Relaxed structures from a DFT study of the gas-phase ligand exchange MoO2Br2 + Al(CH3)3 → MoO2(CH3)Br + Al(CH3)2Br

They can include metastable forms and fragments. Learned potentials proposed many of the starting structures.

A free molecule (1 Br, 1 C, 3 H, 1 Mo and 2 O atoms, singlet), relaxed in ωB97X-D3(BJ):
8
pbc="F F F"
Mo 0.472 0.765 0.366
Br -0.623 1.245 2.443
C -0.448 -0.876 -0.542
H -0.37 -1.741 0.136
H -1.508 -0.629 -0.721
H 0.036 -1.12 -1.5
O 0.371 2.01 -0.732
O 2.071 0.346 0.55

The products' complex (1 Al, 2 Br, 3 C, 9 H, 1 Mo and 2 O atoms, singlet), relaxed in ωB97X-D3(BJ):
18
pbc="F F F"
Mo 1.902 -0.545 0.184
Br 0.33 0.735 -1.8
Br 3.416 1.251 -0.313
O 0.465 -0.218 1.104
O 2.872 -1.409 1.204
Al -0.93 0.745 0.276
C -2.435 -0.476 0.107
H -2.126 -1.452 -0.302
H -2.918 -0.662 1.081
H -3.207 -0.069 -0.568
C 1.609 -2.127 -1.155
H 2.25 -1.849 -2.013
H 0.567 -2.169 -1.498
H 1.937 -3.084 -0.728
C -0.933 2.55 0.995
H -1.572 3.221 0.398
H -1.309 2.577 2.032
H 0.082 2.981 0.997

The reactants' complex (1 Al, 2 Br, 3 C, 9 H, 1 Mo and 2 O atoms, singlet), relaxed in ωB97X-D3(BJ):
18
pbc="F F F"
Mo 1.107 1.471 -1.831
Br 0.676 3.643 -2.668
Br 1.852 0.044 -3.563
O 2.268 1.573 -0.67
O -0.29 0.847 -1.122
Al -0.436 -0.398 0.542
C 1.036 -1.588 -0.031
H 2.03 -1.105 -0.033
H 1.116 -2.448 0.659
H 0.866 -2.017 -1.035
C -0.052 0.951 1.922
H -0.824 1.74 1.959
H 0.926 1.444 1.785
H -0.029 0.488 2.926
C -2.273 -1.054 0.318
H -2.42 -1.576 -0.643
H -2.533 -1.775 1.114
H -3.018 -0.241 0.373
